Relaxed crystal structures

Zr5Te6 (P-3m1), relaxed in r2SCAN:
{"group": "P-3m1", "cell": {"a": 11.822, "c": 7.144}, "sites": [["Zr", "1a", 0, 0, 0], ["Zr", "2d", "1/3", "2/3", 0.4896], ["Zr", "6g", 0.2978, 0, 0], ["Zr", "6h", 0.3636, 0, 0.5], ["Te", "6i", 0.1071, 0.8929, 0.2882], ["Te", "6i", 0.224, 0.776, 0.7536], ["Te", "6i", 0.4413, 0.5587, 0.2099]]}

Zr5Te6 (P-3m1), relaxed in PBEsol:
{"group": "P-3m1", "cell": {"a": 11.619, "c": 7.052}, "sites": [["Zr", "1a", 0, 0, 0], ["Zr", "2d", "1/3", "2/3", 0.4877], ["Zr", "6g", 0.2979, 0, 0], ["Zr", "6h", 0.3623, 0, 0.5], ["Te", "6i", 0.1062, 0.8938, 0.2913], ["Te", "6i", 0.2251, 0.7749, 0.7564], ["Te", "6i", 0.441, 0.559, 0.2068]]}
